Relaxed point defects in Sc2Te3 (Fddd)

Each is one defect in a periodic cell, named by the atoms that it adds and removes. Nearby atoms may have rearranged, and its site needn't be the most stable one. Unless it was free, the lattice is the bulk crystal's, which may come from another functional.

Sb in place of one Te atom (SbSc24Te35, charge +1), relaxed in r2SCAN:
60
Lattice="0 -11.7404 0 0 -5.8702 12.4238 -12.4809 -5.8702 0" pbc="T T T"
Sc -11.412 -16.145 0.634
Te -11.446 -13.191 0.97
Te -11.467 -7.363 0.98
Te -7.337 -13.232 1.089
Te -3.069 -13.179 1.096
Sc -7.285 -10.274 1.078
Te -7.292 -7.336 1.072
Te -3.118 -7.334 1.076
Sc -3.14 -4.393 1.071
Sb -9.897 -16.137 3.106
Sc -0.991 -13.273 3.115
Sc -9.433 -13.167 3.101
Sc -5.215 -13.204 3.112
Te -9.396 -10.272 3.104
Te -5.189 -10.275 3.108
Te -0.435 -10.273 3.106
Sc -9.432 -7.367 3.109
Sc -5.21 -7.335 3.098
Sc -0.993 -7.276 3.105
Te -5.229 -4.399 3.107
Te -1.018 -4.4 3.107
Te -7.298 -13.218 5.135
Te -3.119 -13.207 5.135
Sc -7.287 -10.274 5.132
Te -3.075 -7.356 5.121
Te -7.332 -7.329 5.126
Sc -3.135 -4.408 5.141
Te -11.436 -19.085 5.241
Te -11.471 -13.182 5.235
Sc -11.404 -16.13 5.577
Te -5.208 -16.135 7.227
Te -5.189 -10.289 7.22
Sc -9.336 -19.098 7.282
Sc -5.206 -13.21 7.258
Te -9.324 -10.273 7.253
Te -1.077 -10.274 7.342
Sc -1.064 -7.329 7.282
Te -1.086 -4.403 7.253
Te -9.296 -16.144 7.361
Sc -11.45 -10.277 9.235
Te -11.426 -19.076 9.316
Te -7.241 -19.077 9.319
Sc -3.171 -16.144 9.272
Te -11.451 -13.208 9.321
Te -7.266 -13.207 9.317
Te -3.14 -13.211 9.315
Sc -7.224 -10.27 9.255
Te -3.158 -7.34 9.316
Sc -7.218 -16.158 9.378
Sc -11.441 -16.139 9.401
Sc -3.167 -10.267 9.364
Te -1.086 -16.14 11.295
Te -9.303 -10.269 11.277
Sc -9.341 -19.061 11.353
Te -9.32 -16.141 11.384
Te -5.188 -16.136 11.417
Sc -5.207 -13.209 11.377
Te -5.206 -10.279 11.402
Te -1.088 -10.274 11.386
Sc -1.064 -7.348 11.356

Sb in place of one Te atom (SbSc24Te35, charge +3), relaxed in r2SCAN:
60
Lattice="0 -11.7404 0 0 -5.8702 12.4238 -12.4809 -5.8702 0" pbc="T T T"
Sc -11.523 -16.478 0.551
Te -11.491 -7.54 0.963
Te -7.241 -7.363 1.008
Te -3.088 -13.182 1.083
Sc -7.222 -10.323 1.052
Te -3.07 -7.338 1.055
Sc -3.147 -4.4 1.064
Te -11.243 -13.588 1.208
Te -7.342 -13.274 1.172
Sc -9.309 -7.471 2.925
Sb -10.167 -16.079 3.067
Sc -1.038 -13.304 3.09
Sc -5.167 -13.204 3.136
Te -9.374 -10.256 3.106
Te -5.157 -10.274 3.108
Te -0.618 -10.281 3.094
Sc -5.174 -7.328 3.076
Sc -1.07 -7.258 3.144
Te -5.226 -4.398 3.103
Te -1.001 -4.412 3.104
Sc -9.301 -13.026 3.306
Te -11.257 -18.73 5.031
Te -7.341 -7.279 5.058
Sc -3.149 -4.402 5.142
Te -7.236 -13.186 5.208
Te -3.063 -13.209 5.162
Sc -7.222 -10.217 5.163
Te -3.11 -7.354 5.151
Te -11.506 -13.034 5.253
Sc -11.515 -15.854 5.633
Te -5.234 -16.13 7.216
Te -5.179 -10.277 7.236
Te -9.333 -10.205 7.213
Te -1.089 -4.358 7.242
Sc -9.294 -19.044 7.292
Sc -5.155 -13.201 7.291
Sc -1.116 -7.27 7.323
Te -9.325 -16.095 7.353
Te -1.113 -10.25 7.367
Sc -3.204 -16.138 9.243
Sc -11.449 -10.278 9.213
Te -11.411 -19.077 9.329
Te -7.221 -19.075 9.315
Te -11.474 -13.208 9.325
Te -7.259 -13.207 9.317
Te -3.086 -13.21 9.32
Sc -7.242 -10.287 9.258
Te -3.213 -7.34 9.316
Sc -11.44 -16.14 9.415
Sc -7.238 -16.137 9.372
Sc -3.197 -10.271 9.391
Sc -9.284 -19.113 11.337
Te -1.123 -16.161 11.264
Sc -5.165 -13.215 11.341
Te -9.326 -10.315 11.278
Sc -1.13 -7.406 11.309
Te -9.334 -16.211 11.424
Te -5.183 -16.145 11.4
Te -5.235 -10.286 11.417
Te -1.087 -10.311 11.393

Sb in place of one Te atom (SbSc24Te35, charge +2, atomic moments summing to 0.6 μB), relaxed in r2SCAN:
60
Lattice="0 -11.7404 0 0 -5.8702 12.4238 -12.4809 -5.8702 0" pbc="T T T"
Sc -11.429 -16.225 0.622
Te -11.399 -13.264 1.015
Te -11.47 -7.401 0.981
Te -7.339 -13.238 1.1
Te -3.072 -13.18 1.091
Sc -7.259 -10.285 1.069
Te -7.286 -7.341 1.061
Te -3.109 -7.334 1.068
Sc -3.144 -4.394 1.068
Sb -9.945 -16.122 3.113
Sc -1.005 -13.28 3.109
Sc -5.206 -13.205 3.113
Sc -9.404 -13.118 3.141
Te -9.38 -10.263 3.104
Te -5.179 -10.274 3.107
Te -0.461 -10.276 3.103
Sc -9.403 -7.397 3.072
Sc -5.203 -7.331 3.094
Sc -1.013 -7.27 3.111
Te -5.232 -4.399 3.106
Te -1.019 -4.405 3.107
Te -7.29 -13.212 5.149
Te -3.112 -13.212 5.139
Sc -7.264 -10.262 5.141
Te -3.084 -7.357 5.126
Te -7.339 -7.313 5.116
Sc -3.146 -4.408 5.141
Te -11.408 -19.025 5.203
Te -11.475 -13.155 5.235
Sc -11.431 -16.074 5.591
Te -5.217 -16.138 7.228
Te -9.325 -10.264 7.237
Te -5.185 -10.289 7.225
Te -1.081 -4.391 7.241
Sc -9.322 -19.094 7.292
Sc -5.194 -13.211 7.259
Te -1.088 -10.269 7.349
Sc -1.075 -7.316 7.29
Te -9.305 -16.143 7.361
Sc -11.449 -10.279 9.229
Te -11.425 -19.076 9.32
Te -7.235 -19.078 9.317
Sc -3.177 -16.138 9.264
Te -11.46 -13.209 9.32
Te -7.269 -13.208 9.316
Te -3.132 -13.209 9.317
Sc -7.229 -10.277 9.256
Te -3.166 -7.335 9.318
Sc -7.224 -16.15 9.376
Sc -11.445 -16.139 9.408
Sc -3.172 -10.269 9.37
Sc -9.327 -19.068 11.343
Te -1.087 -16.141 11.29
Te -9.308 -10.279 11.274
Sc -1.081 -7.356 11.342
Te -9.328 -16.154 11.4
Te -5.186 -16.135 11.41
Sc -5.202 -13.207 11.371
Te -5.216 -10.278 11.406
Te -1.084 -10.281 11.395

Sb in place of one Te atom (SbSc48Te71, charge -1), relaxed in r2SCAN:
120
Lattice="-8.3206 -5.8702 12.4238 8.3206 -5.8702 12.4238 4.1603 11.7404 12.4238" pbc="T T T"
Te 1.056 -1.453 5.16
Sc 1.036 1.471 5.153
Sc 3.117 -1.469 7.273
Te -1.025 1.482 7.27
Te 3.104 1.454 7.265
Sc -3.119 -4.402 9.315
Te -3.118 -1.464 9.316
Te 1.039 -1.469 9.319
Te 5.205 -1.469 9.313
Sc 1.034 1.478 9.325
Te 1.056 4.403 9.31
Te -5.216 -4.388 11.372
Te -1.026 -4.41 11.374
Te 3.108 -4.392 11.368
Te 7.295 -4.412 11.369
Sc 3.124 -1.467 11.361
Te -1.055 1.475 11.368
Te 3.136 1.455 11.373
Te 3.111 7.351 11.36
Sc -7.286 -4.405 13.487
Sc 1.044 -4.405 13.487
Te -3.138 -1.459 13.476
Te 1.061 -1.488 13.476
Te 5.192 -1.46 13.471
Sc -3.112 1.474 13.485
Sc 5.196 1.469 13.49
Sb 1.047 4.394 13.452
Te 5.217 4.383 13.471
Sc 1.031 7.282 13.497
Sc -5.202 -7.335 15.531
Sc -1.035 -7.336 15.527
Te -5.199 -4.4 15.53
Te -1.042 -4.399 15.528
Te 3.126 -4.398 15.529
Te 7.276 -4.399 15.531
Sc -5.199 -1.463 15.53
Sc -1.04 -1.452 15.532
Sc 3.13 -1.456 15.53
Sc 7.278 -1.463 15.536
Te -1.036 1.46 15.529
Te 3.116 1.461 15.528
Te 7.286 1.469 15.527
Sc -0.987 4.42 15.479
Sc 3.037 4.423 15.479
Sc 7.265 4.402 15.528
Te 3.132 7.353 15.543
Sc 3.113 10.261 15.518
Te -3.135 -7.348 17.583
Te 1.056 -7.322 17.581
Te 5.189 -7.341 17.583
Sc 1.043 -4.401 17.571
Te -3.106 -1.459 17.586
Te 1.027 -1.477 17.584
Te 5.22 -1.458 17.585
Te 9.345 -1.477 17.582
Sc -3.116 1.475 17.565
Sc 5.192 1.475 17.566
Te 1.043 4.422 17.604
Te 5.172 4.384 17.565
Sc 1.04 7.339 17.567
Sc 3.122 -7.333 19.695
Te -1.024 -4.39 19.687
Te 3.104 -4.411 19.686
Sc -1.038 -1.466 19.699
Sc 7.281 -1.461 19.719
Te -5.183 1.477 19.683
Te -1.053 1.456 19.689
Te 3.137 1.478 19.69
Te 7.269 1.456 19.687
Sc 3.124 4.403 19.676
Te 3.106 7.335 19.691
Te 7.296 7.347 19.687
Te -1.026 7.354 19.692
Te 1.036 -7.337 21.741
Sc -3.122 -4.403 21.744
Sc 1.042 -4.402 21.74
Te -3.119 -1.471 21.74
Te 1.045 -1.468 21.744
Sc -3.128 1.466 21.741
Sc 1.044 1.47 21.741
Sc 5.217 1.451 21.747
Sc 9.362 1.462 21.743
Te -3.114 4.403 21.74
Te 1.041 4.403 21.744
Te 5.203 4.402 21.739
Te 9.364 4.402 21.732
Sc 5.199 7.332 21.743
Sc 9.363 7.33 21.737
Sc 5.206 -4.381 21.754
Te 5.211 -1.466 21.756
Sc 3.122 -7.333 23.785
Te -1.054 -4.395 23.792
Te 3.131 -4.412 23.797
Sc -1.041 -1.47 23.799
Te -1.023 1.456 23.794
Te 3.106 1.482 23.796
Te 7.301 1.477 23.786
Sc 3.125 4.404 23.781
Sc 11.435 4.392 23.785
Sc 7.34 -1.451 23.856
Te 1.055 -7.352 25.901
Te 1.026 -1.455 25.904
Te 5.203 -1.484 25.898
Sc 1.04 1.464 25.909
Te -3.13 4.411 25.896
Te 1.056 4.391 25.903
Te 5.188 4.411 25.896
Te 9.38 4.385 25.899
Sc 7.295 4.392 27.946
Te 3.116 -4.403 27.951
Sc 3.137 -1.468 27.955
Te -1.044 1.472 27.954
Te 3.126 1.472 27.952
Te 7.264 1.485 27.972
Te 1.058 -1.453 30.003
Te 5.191 -1.485 29.999
Sc 1.041 1.464 29.994
Sc 3.134 -1.472 32.105
Te 3.107 1.46 32.11
Sc 5.199 1.464 34.167

As in place of one Te atom (AsSc24Te35, charge +1), relaxed in r2SCAN:
60
Lattice="0 -11.7404 0 0 -5.8702 12.4238 -12.4809 -5.8702 0" pbc="T T T"
Sc -11.351 -16.153 0.683
Te -11.455 -13.195 0.961
Te -11.465 -7.372 0.984
Te -7.353 -13.242 1.1
Te -3.068 -13.178 1.095
Sc -7.304 -10.271 1.093
Te -7.303 -7.326 1.08
Te -3.118 -7.334 1.078
Sc -3.132 -4.392 1.065
As -10.164 -16.132 3.106
Sc -9.478 -13.258 3.093
Sc -0.998 -13.288 3.116
Sc -5.225 -13.209 3.113
Te -9.404 -10.27 3.103
Te -5.194 -10.275 3.107
Te -0.443 -10.276 3.109
Sc -9.477 -7.265 3.113
Sc -5.219 -7.333 3.098
Sc -0.998 -7.267 3.102
Te -5.218 -4.4 3.105
Te -1.011 -4.404 3.108
Te -7.311 -13.225 5.128
Te -3.119 -13.207 5.133
Sc -7.307 -10.274 5.118
Te -3.073 -7.356 5.121
Te -7.352 -7.314 5.112
Sc -3.129 -4.407 5.147
Te -11.447 -19.085 5.248
Te -11.468 -13.178 5.23
Sc -11.346 -16.127 5.533
Te -5.191 -16.139 7.238
Te -5.187 -10.29 7.206
Sc -9.331 -19.1 7.282
Sc -5.208 -13.213 7.253
Te -9.32 -10.272 7.259
Te -1.046 -10.272 7.319
Sc -1.056 -7.332 7.284
Te -1.076 -4.406 7.266
Te -9.273 -16.144 7.35
Te -11.418 -19.076 9.317
Te -7.235 -19.078 9.318
Sc -3.153 -16.139 9.295
Te -11.44 -13.208 9.321
Te -7.263 -13.208 9.317
Te -3.139 -13.209 9.315
Sc -11.439 -10.279 9.254
Sc -7.208 -10.27 9.252
Sc -3.151 -10.267 9.344
Te -3.148 -7.338 9.315
Sc -7.205 -16.157 9.383
Sc -11.43 -16.138 9.382
Te -1.051 -16.145 11.319
Te -9.278 -10.272 11.29
Sc -9.333 -19.061 11.352
Te -9.317 -16.144 11.378
Te -5.186 -16.132 11.428
Sc -5.208 -13.205 11.38
Te -5.19 -10.275 11.396
Te -1.077 -10.272 11.373
Sc -1.057 -7.346 11.353

As in place of one Te atom (AsSc48Te71, charge -1), relaxed in r2SCAN:
120
Lattice="-8.3206 -5.8702 12.4238 8.3206 -5.8702 12.4238 4.1603 11.7404 12.4238" pbc="T T T"
Te 1.056 -1.458 5.157
Sc 1.038 1.466 5.154
Sc 3.119 -1.477 7.268
Te 3.108 1.447 7.262
Te -1.019 1.486 7.279
Te -3.113 -1.463 9.32
Te 1.042 -1.474 9.316
Te 5.207 -1.475 9.311
Sc 1.045 1.475 9.332
Te 1.075 4.4 9.339
Te -5.215 -4.392 11.371
Te -1.022 -4.415 11.371
Te 3.109 -4.399 11.365
Te 7.295 -4.419 11.367
Sc 3.127 -1.474 11.359
Te -1.024 1.481 11.389
Te 3.142 1.45 11.372
Te 3.116 7.343 11.363
Sc -7.286 -4.412 13.484
Sc 1.048 -4.411 13.486
Te -3.135 -1.463 13.479
Te 1.066 -1.495 13.476
Te 5.196 -1.465 13.469
Sc -3.099 1.471 13.486
Sc 5.194 1.466 13.484
Te 5.198 4.379 13.456
Sc 1.024 7.215 13.505
As 0.942 4.537 13.557
Sc -0.944 4.43 15.427
Sc 2.925 4.417 15.366
Sc -1.032 -7.337 15.527
Te -5.199 -4.404 15.529
Te -1.035 -4.401 15.531
Te 3.132 -4.401 15.529
Te 7.277 -4.405 15.533
Sc -5.196 -1.468 15.535
Sc -1.034 -1.454 15.53
Sc 3.135 -1.46 15.531
Sc 7.276 -1.467 15.539
Te -1.026 1.463 15.528
Te 3.1 1.461 15.51
Te 7.281 1.469 15.528
Sc 7.244 4.401 15.528
Te 3.129 7.335 15.535
Sc 3.11 10.252 15.512
Te 5.107 4.384 17.504
Te -3.134 -7.353 17.578
Te 1.063 -7.321 17.58
Te 5.194 -7.348 17.582
Sc 1.053 -4.402 17.576
Te -3.099 -1.46 17.584
Te 1.034 -1.479 17.583
Te 5.221 -1.452 17.594
Te 9.346 -1.482 17.586
Sc -3.111 1.477 17.562
Sc 5.184 1.482 17.559
Te 1.035 4.411 17.583
Sc 1.035 7.33 17.562
Sc 3.128 -7.331 19.697
Te -1.015 -4.396 19.688
Te 3.12 -4.406 19.694
Sc -1.03 -1.471 19.695
Sc 7.292 -1.459 19.737
Te -5.18 1.475 19.679
Te -1.049 1.452 19.686
Te 3.143 1.466 19.691
Te 7.273 1.458 19.683
Sc 3.127 4.392 19.662
Te 3.105 7.324 19.685
Te 7.296 7.339 19.681
Te -1.024 7.355 19.692
Te 1.041 -7.338 21.742
Sc -3.116 -4.409 21.739
Sc 1.051 -4.403 21.742
Te -3.114 -1.477 21.73
Te 1.049 -1.47 21.746
Sc 5.223 1.439 21.747
Sc -3.126 1.462 21.738
Sc 1.047 1.466 21.738
Sc 9.371 1.458 21.745
Te -3.115 4.399 21.737
Te 1.046 4.4 21.735
Te 5.203 4.393 21.727
Te 9.366 4.396 21.729
Sc 1.044 7.337 21.738
Sc 5.201 7.324 21.736
Sc 9.364 7.322 21.734
Sc 5.223 -4.377 21.767
Te 5.278 -1.47 21.814
Sc 3.127 -7.336 23.789
Te -1.051 -4.399 23.789
Te 3.142 -4.414 23.801
Sc -1.045 -1.474 23.794
Te -1.021 1.453 23.789
Te 3.11 1.48 23.795
Te 7.315 1.469 23.791
Sc 3.129 4.4 23.776
Sc 11.434 4.385 23.785
Sc 7.451 -1.451 23.965
Te 1.059 -7.358 25.906
Te 1.013 -1.458 25.91
Te 5.212 -1.488 25.894
Sc 1.038 1.462 25.905
Te -3.129 4.404 25.894
Te 1.06 4.389 25.9
Te 5.189 4.406 25.894
Te 9.382 4.353 25.897
Te 3.123 -4.407 27.946
Te 3.124 1.467 27.949
Sc 7.302 4.392 27.939
Sc 3.138 -1.473 27.953
Te -1.049 1.469 27.951
Te 7.253 1.489 27.978
Sc -1.041 4.401 27.95
Te 1.049 -1.459 29.996
Te 5.195 -1.487 29.984
Sc 1.039 1.457 29.991
Sc 3.138 -1.475 32.093
Te 3.109 1.458 32.107
Sc 5.201 1.461 34.164

Zr in place of one Sc atom (Sc23Te36Zr, charge -1, atomic moments summing to 1.3 μB), relaxed in r2SCAN:
60
Lattice="0 -11.7404 0 0 -5.8702 12.4238 -12.4809 -5.8702 0" pbc="T T T"
Te -7.301 -13.213 1.037
Te -3.092 -13.238 1.042
Te -3.128 -7.348 1.047
Sc -11.437 -16.157 1.058
Te -11.434 -13.233 1.053
Sc -7.28 -10.287 1.051
Te -7.26 -7.357 1.055
Te -11.451 -7.346 1.053
Sc -3.118 -4.424 1.061
Te -9.359 -16.161 3.102
Sc -9.355 -13.223 3.09
Sc -5.205 -13.226 3.099
Sc -1.037 -13.228 3.101
Te -9.362 -10.288 3.109
Te -5.193 -10.293 3.101
Te -1.037 -10.29 3.098
Sc -9.355 -7.353 3.11
Sc -5.186 -7.357 3.096
Sc -1.038 -7.359 3.12
Te -5.204 -4.42 3.1
Te -1.037 -4.424 3.118
Sc -7.271 -10.29 5.147
Te -11.425 -19.083 5.158
Sc -11.441 -16.161 5.164
Te -11.446 -13.236 5.163
Te -7.261 -13.212 5.152
Te -3.14 -13.238 5.153
Te -7.291 -7.365 5.158
Te -3.105 -7.352 5.164
Sc -3.126 -4.427 5.159
Te -9.33 -16.154 7.224
Te -1.055 -10.29 7.222
Sc -9.355 -19.082 7.265
Te -5.195 -16.143 7.268
Sc -5.197 -13.222 7.276
Te -9.338 -10.264 7.269
Te -5.209 -10.299 7.269
Sc -1.023 -7.362 7.267
Te -1.053 -4.434 7.264
Te -11.465 -19.084 9.291
Te -7.291 -19.074 9.328
Zr -11.425 -16.155 9.271
Sc -3.131 -16.169 9.307
Sc -7.321 -16.141 9.345
Te -11.406 -13.228 9.31
Te -7.284 -13.205 9.32
Te -3.113 -13.234 9.318
Sc -11.439 -10.285 9.313
Sc -7.263 -10.272 9.312
Sc -3.082 -10.301 9.323
Te -3.104 -7.365 9.317
Sc -9.386 -19.064 11.358
Te -1.014 -16.182 11.357
Te -9.368 -16.142 11.396
Te -5.215 -16.144 11.367
Sc -5.198 -13.222 11.358
Te -9.379 -10.255 11.361
Te -5.17 -10.298 11.366
Te -1.032 -10.291 11.38
Sc -1.02 -7.366 11.358

Zr in place of one Sc atom (Sc47Te72Zr, charge +1), relaxed in r2SCAN:
120
Lattice="-8.3206 -5.8702 12.4238 8.3206 -5.8702 12.4238 4.1603 11.7404 12.4238" pbc="T T T"
Te 1.057 -1.454 5.155
Sc 1.039 1.472 5.18
Sc 3.119 -1.468 7.278
Te -1.03 1.477 7.256
Te 3.108 1.46 7.255
Sc 1.038 -4.404 9.324
Sc 5.164 -4.396 9.305
Te -3.109 -1.473 9.319
Te 1.033 -1.468 9.315
Te 5.205 -1.469 9.319
Sc 1.038 1.466 9.318
Te 1.049 4.401 9.318
Te -5.216 -4.395 11.396
Te -1.029 -4.41 11.377
Te 3.105 -4.39 11.376
Te 7.294 -4.403 11.398
Sc 3.115 -1.465 11.362
Te -1.057 1.479 11.367
Te 3.133 1.458 11.368
Te 3.11 7.351 11.38
Zr -7.282 -4.403 13.474
Sc 1.038 -4.402 13.495
Te -3.14 -1.455 13.484
Te 1.053 -1.479 13.479
Te 5.184 -1.453 13.482
Sc -3.116 1.475 13.493
Sc 5.192 1.474 13.488
Te 1.027 4.415 13.48
Te 5.217 4.394 13.483
Sc 1.033 7.334 13.491
Sc -1.032 -7.332 15.532
Sc 3.115 -7.332 15.536
Te -5.207 -4.4 15.508
Te -1.049 -4.398 15.536
Te 3.126 -4.399 15.534
Te 7.285 -4.4 15.509
Sc -1.033 -1.462 15.537
Sc 3.112 -1.465 15.534
Te -1.037 1.47 15.538
Te 3.112 1.468 15.537
Te 7.284 1.472 15.535
Sc -1.039 4.405 15.533
Sc 3.122 4.397 15.534
Sc 7.28 4.405 15.534
Te 3.133 7.336 15.531
Sc 3.107 10.242 15.544
Sc -5.184 -1.431 15.553
Sc 7.251 -1.429 15.554
Te -3.126 -7.337 17.595
Te 1.054 -7.329 17.592
Te 5.19 -7.341 17.59
Sc 1.038 -4.399 17.579
Te -3.109 -1.463 17.588
Te 1.025 -1.474 17.592
Te 5.207 -1.463 17.597
Te 9.342 -1.478 17.584
Sc -3.121 1.47 17.583
Sc 5.193 1.472 17.584
Te 1.058 4.419 17.588
Te 5.189 4.392 17.587
Sc 1.044 7.338 17.575
Sc 3.117 -7.336 19.702
Te -1.029 -4.394 19.689
Te 3.102 -4.414 19.692
Sc -1.036 -1.47 19.709
Sc 7.279 -1.461 19.709
Te -5.187 1.478 19.694
Te -1.056 1.454 19.69
Te 3.132 1.476 19.691
Te 7.264 1.462 19.693
Sc 3.125 4.4 19.699
Te -1.02 7.345 19.701
Te 3.118 7.332 19.68
Te 7.284 7.348 19.681
Sc -3.116 -4.399 21.746
Sc 1.032 -4.398 21.743
Sc 5.197 -4.396 21.743
Te -3.128 -1.47 21.746
Te 1.047 -1.469 21.748
Te 5.191 -1.47 21.746
Sc -3.116 1.456 21.742
Sc 1.04 1.466 21.747
Sc 5.197 1.467 21.747
Sc 9.357 1.462 21.745
Te 1.036 4.405 21.745
Te 5.209 4.402 21.743
Te 9.35 4.408 21.745
Sc 1.075 7.328 21.725
Te 1.039 -7.342 21.757
Te -3.117 4.405 21.754
Sc 3.142 -7.314 23.779
Te -1.057 -4.39 23.8
Te 3.13 -4.41 23.803
Sc -1.04 -1.466 23.791
Sc 7.283 -1.466 23.789
Te -1.025 1.459 23.801
Te 3.105 1.48 23.801
Te 7.296 1.458 23.801
Sc 3.127 4.403 23.786
Sc 11.422 4.384 23.777
Te 1.047 -7.357 25.906
Te 1.023 -1.456 25.908
Te 5.215 -1.478 25.905
Sc 1.043 1.467 25.913
Te -3.123 4.417 25.901
Te 1.056 4.394 25.906
Te 5.19 4.412 25.903
Te 9.379 4.394 25.906
Te 3.109 -4.394 27.957
Sc 3.12 -1.452 27.959
Te -1.049 1.467 27.96
Te 3.127 1.475 27.963
Te 7.277 1.472 27.965
Sc -1.01 4.371 27.973
Te 5.184 -1.48 30.013
Te 1.054 -1.448 30.016
Sc 1.042 1.473 30.001
Sc 3.121 -1.47 32.122
Te 3.102 1.464 32.128
Sc 5.2 1.466 34.156

Zr in place of one Sc atom (Sc47Te72Zr, atomic moments summing to 0.6 μB), relaxed in r2SCAN:
120
Lattice="-8.3206 -5.8702 12.4238 8.3206 -5.8702 12.4238 4.1603 11.7404 12.4238" pbc="T T T"
Te 1.059 -1.455 5.151
Sc 1.034 1.473 5.171
Sc 3.117 -1.467 7.274
Te -1.031 1.476 7.26
Te 3.105 1.461 7.259
Sc 1.034 -4.405 9.321
Sc 5.177 -4.398 9.31
Te -3.113 -1.47 9.319
Te 1.033 -1.468 9.317
Te 5.203 -1.468 9.317
Sc 1.035 1.467 9.318
Te 1.046 4.403 9.316
Te -5.214 -4.421 11.392
Te -1.028 -4.408 11.378
Te 3.105 -4.391 11.372
Te 7.292 -4.398 11.397
Sc 3.117 -1.465 11.363
Te -1.056 1.481 11.372
Te 3.13 1.458 11.369
Te 3.106 7.351 11.378
Zr -7.294 -4.377 13.48
Sc 1.038 -4.403 13.49
Te -3.134 -1.462 13.48
Te 1.057 -1.479 13.48
Te 5.184 -1.457 13.475
Sc -3.125 1.469 13.486
Sc 5.194 1.471 13.488
Te 1.029 4.417 13.478
Te 5.214 4.391 13.48
Sc 1.035 7.341 13.492
Sc -1.034 -7.335 15.531
Sc 3.12 -7.335 15.537
Te -5.209 -4.395 15.51
Te -1.046 -4.4 15.534
Te 3.123 -4.399 15.532
Te 7.272 -4.403 15.533
Sc -1.038 -1.462 15.533
Sc 3.12 -1.464 15.535
Sc 7.275 -1.46 15.53
Sc -5.195 -1.439 15.538
Te -1.041 1.469 15.53
Te 3.112 1.471 15.533
Te 7.283 1.467 15.529
Sc -1.039 4.405 15.531
Sc 3.12 4.407 15.536
Sc 7.277 4.396 15.533
Te 3.128 7.341 15.532
Sc 3.123 10.27 15.525
Te -3.133 -7.339 17.586
Te 1.053 -7.329 17.591
Te 5.188 -7.344 17.586
Sc 1.039 -4.401 17.579
Te -3.11 -1.459 17.586
Te 1.024 -1.476 17.59
Te 5.212 -1.458 17.59
Te 9.344 -1.476 17.582
Sc -3.123 1.471 17.579
Sc 5.199 1.47 17.577
Te 1.051 4.415 17.588
Te 5.187 4.395 17.588
Sc 1.042 7.343 17.575
Sc 3.123 -7.339 19.702
Te -1.029 -4.394 19.691
Te 3.102 -4.411 19.69
Sc -1.038 -1.468 19.704
Sc 7.278 -1.464 19.699
Te -5.187 1.479 19.694
Te -1.058 1.458 19.689
Te 3.134 1.471 19.689
Te 7.269 1.463 19.69
Sc 3.12 4.397 19.7
Te -1.025 7.345 19.701
Te 3.106 7.328 19.689
Te 7.291 7.349 19.686
Sc 1.046 -10.271 21.743
Sc -3.119 -4.397 21.746
Sc 1.038 -4.402 21.745
Sc 5.194 -4.407 21.747
Te -3.127 -1.466 21.746
Te 1.045 -1.468 21.745
Te 5.195 -1.471 21.746
Sc -3.119 1.466 21.746
Sc 1.041 1.472 21.743
Sc 5.199 1.462 21.742
Sc 9.356 1.466 21.745
Te 1.035 4.404 21.746
Te 5.206 4.401 21.743
Sc 1.049 7.335 21.743
Te 1.036 -7.343 21.753
Te -3.119 4.408 21.75
Te 9.357 4.41 21.754
Sc 3.128 -7.355 23.791
Te -1.057 -4.388 23.799
Te 3.129 -4.426 23.8
Sc -1.038 -1.465 23.79
Sc 7.282 -1.466 23.788
Te -1.025 1.46 23.802
Te 3.104 1.479 23.798
Te 7.294 1.46 23.8
Sc 3.124 4.402 23.785
Sc 11.434 4.392 23.792
Te 1.055 -7.321 25.903
Te 1.026 -1.456 25.904
Te 5.214 -1.48 25.903
Sc 1.041 1.467 25.911
Te -3.118 4.414 25.892
Te 1.056 4.394 25.904
Te 5.188 4.411 25.902
Te 9.374 4.401 25.902
Te 3.11 -4.394 27.957
Sc 3.121 -1.459 27.957
Te -1.046 1.465 27.959
Te 3.126 1.473 27.96
Te 7.274 1.47 27.961
Sc -1.025 4.384 27.957
Te 1.054 -1.451 30.017
Te 5.185 -1.477 30.012
Sc 1.041 1.472 30
Sc 3.121 -1.467 32.125
Te 3.106 1.463 32.127

Zr in place of one Sc atom (Sc23Te36Zr, atomic moments summing to 0.6 μB), relaxed in HSE06:
60
Lattice="0 -11.7404 0 0 -5.8702 12.4238 -12.4809 -5.8702 0" pbc="T T T"
Te -11.439 -13.201 1.047
Zr -11.417 -16.167 1.071
Te -7.301 -13.187 1.055
Te -3.101 -13.217 1.061
Sc -7.283 -10.268 1.071
Te -11.463 -7.369 1.054
Te -7.258 -7.35 1.054
Te -3.146 -7.314 1.059
Sc -3.117 -4.395 1.062
Te -9.334 -16.135 3.128
Sc -9.373 -13.208 3.088
Sc -5.206 -13.2 3.108
Sc -1.038 -13.217 3.098
Te -9.364 -10.267 3.103
Te -5.205 -10.268 3.106
Te -1.048 -10.27 3.093
Sc -9.371 -7.324 3.093
Sc -5.206 -7.33 3.103
Sc -1.044 -7.317 3.102
Te -5.199 -4.395 3.1
Te -1.033 -4.398 3.104
Te -11.422 -19.052 5.145
Sc -11.438 -16.139 5.144
Te -11.469 -13.227 5.148
Te -7.263 -13.185 5.144
Te -3.138 -13.223 5.144
Sc -7.29 -10.274 5.135
Te -7.308 -7.36 5.148
Te -3.096 -7.312 5.145
Sc -3.123 -4.397 5.139
Sc -9.362 -19.081 7.277
Te -9.381 -16.165 7.269
Te -5.178 -16.12 7.269
Sc -5.201 -13.202 7.272
Te -9.34 -10.253 7.284
Te -5.211 -10.287 7.262
Te -1.016 -10.247 7.263
Sc -1.038 -7.332 7.287
Te -1.062 -4.419 7.278
Te -11.437 -19.075 9.321
Te -7.287 -19.083 9.325
Sc -11.444 -16.139 9.314
Sc -7.282 -16.143 9.316
Sc -3.123 -16.144 9.317
Te -11.436 -13.201 9.325
Te -7.277 -13.204 9.313
Te -3.124 -13.205 9.312
Sc -11.453 -10.273 9.322
Sc -7.252 -10.276 9.294
Sc -3.118 -10.268 9.319
Te -3.118 -7.336 9.317
Sc -9.361 -19.07 11.362
Te -9.34 -16.16 11.362
Te -5.225 -16.126 11.361
Te -1.024 -16.121 11.374
Sc -5.197 -13.208 11.351
Te -9.374 -10.266 11.368
Te -5.18 -10.291 11.362
Te -1.064 -10.239 11.357
Sc -1.036 -7.305 11.367
